Relaxed structures from a DFT study of cyclo[C(CC)CCHCCHCH] adsorbed on Ru(10-11)

They can include metastable forms and reference structures, such as a clean host or a free molecule. Learned potentials proposed many of the starting structures, and made any amorphous part.

A slab (C8H3Ru56), relaxed in rev-vdW-DF2 with the first 28 atoms held:
67
Lattice="9.7555 0 0 -4.8777 9.4871 0 0 0 22.5" pbc="T T F"
Ru 3.493 0 6
Ru 8.371 1.355 6
Ru 3.493 2.711 6
Ru -1.385 4.066 6
Ru 3.493 5.421 6
Ru -1.385 6.777 6
Ru 3.493 8.132 6
Ru 0.866 0 6.343
Ru 5.743 1.355 6.343
Ru 0.866 2.711 6.343
Ru 5.744 4.066 6.343
Ru 0.866 5.421 6.343
Ru 5.744 6.777 6.343
Ru 0.866 8.132 6.343
Ru 7.241 0 8.058
Ru 2.363 1.355 8.058
Ru 7.241 2.711 8.058
Ru 2.363 4.066 8.058
Ru -2.515 5.421 8.058
Ru 2.363 6.777 8.058
Ru -2.515 8.132 8.058
Ru 4.614 0 8.401
Ru -0.264 1.355 8.401
Ru 4.614 2.711 8.401
Ru -0.264 4.066 8.401
Ru 4.614 5.421 8.401
Ru -0.264 6.777 8.401
Ru 4.614 8.132 8.401
Ru 1.196 0.021 10.082
Ru 6.115 1.353 10.145
Ru 1.209 2.707 10.118
Ru 1.227 5.412 10.121
Ru 6.132 4.093 10.159
Ru 6.095 6.783 10.156
Ru 1.22 8.13 10.151
Ru 8.334 0 10.463
Ru 3.479 1.379 10.495
Ru 8.334 2.723 10.497
Ru 3.476 4.067 10.488
Ru -1.388 5.469 10.474
Ru 3.464 6.784 10.479
Ru -1.421 8.145 10.48
Ru 0.172 1.377 12.137
Ru 5.008 2.75 12.14
Ru 0.166 4.05 12.147
Ru 5.002 5.45 12.148
Ru 5.011 8.138 12.128
Ru 4.984 0.005 12.189
Ru 0.133 6.77 12.223
Ru 2.321 5.441 12.412
Ru 2.41 8.094 12.424
Ru 7.311 1.318 12.493
Ru 7.283 4.098 12.532
Ru -2.498 6.727 12.51
Ru -2.639 9.481 12.506
Ru 2.385 2.698 12.598
C -1.089 7.961 13.413
C -1.186 9.259 13.901
C 3.97 2.258 13.951
C 6.312 3.129 14.059
C 4.537 0.901 14.193
C 4.878 3.385 14.174
H 4.498 4.389 14.413
C 5.93 0.74 14.599
C 6.823 1.849 14.551
H 7.787 1.808 15.066
H 1.351 9.292 15.079

A slab (C8H3Ru56), relaxed in rev-vdW-DF2 with the first 28 atoms held:
67
Lattice="9.7555 0 0 -4.8777 9.4871 0 0 0 22.5" pbc="T T F"
Ru 3.493 0 6
Ru 8.371 1.355 6
Ru 3.493 2.711 6
Ru -1.385 4.066 6
Ru 3.493 5.421 6
Ru -1.385 6.777 6
Ru 3.493 8.132 6
Ru 0.866 0 6.343
Ru 5.743 1.355 6.343
Ru 0.866 2.711 6.343
Ru 5.744 4.066 6.343
Ru 0.866 5.421 6.343
Ru 5.744 6.777 6.343
Ru 0.866 8.132 6.343
Ru 7.241 0 8.058
Ru 2.363 1.355 8.058
Ru 7.241 2.711 8.058
Ru 2.363 4.066 8.058
Ru -2.515 5.421 8.058
Ru 2.363 6.777 8.058
Ru -2.515 8.132 8.058
Ru 4.614 0 8.401
Ru -0.264 1.355 8.401
Ru 4.614 2.711 8.401
Ru -0.264 4.066 8.401
Ru 4.614 5.421 8.401
Ru -0.264 6.777 8.401
Ru 4.614 8.132 8.401
Ru 1.26 0.005 10.12
Ru 6.085 4.063 10.149
Ru 1.232 5.437 10.135
Ru 1.209 8.146 10.145
Ru 6.098 1.374 10.163
Ru 1.244 2.722 10.162
Ru 6.105 6.758 10.17
Ru 8.355 0.001 10.446
Ru 3.492 1.386 10.477
Ru 8.33 2.715 10.489
Ru 3.466 4.083 10.482
Ru -1.411 5.408 10.467
Ru 3.478 6.795 10.489
Ru -1.408 8.108 10.468
Ru 5.033 0.033 12.132
Ru 0.13 1.325 12.069
Ru 0.101 4.082 12.107
Ru 4.989 5.39 12.142
Ru 0.115 6.788 12.134
Ru 5.003 8.123 12.113
Ru 5.004 2.706 12.154
Ru 2.43 0.017 12.441
Ru 2.348 5.457 12.423
Ru 2.325 8.126 12.407
Ru 7.304 1.341 12.624
Ru 2.33 2.71 12.558
Ru 7.23 4.163 12.565
Ru -2.52 6.772 12.553
C -3.448 8.093 13.779
C 0.692 2.344 13.937
C -3.934 9.349 13.913
C 8.08 3.202 14.086
C -0.214 3.483 14.127
C 0.14 1.015 14.233
C 8.482 0.857 14.64
C 7.596 1.974 14.679
H 0.103 4.33 14.75
H 3.32 9.401 15.115
H 6.635 1.916 15.193
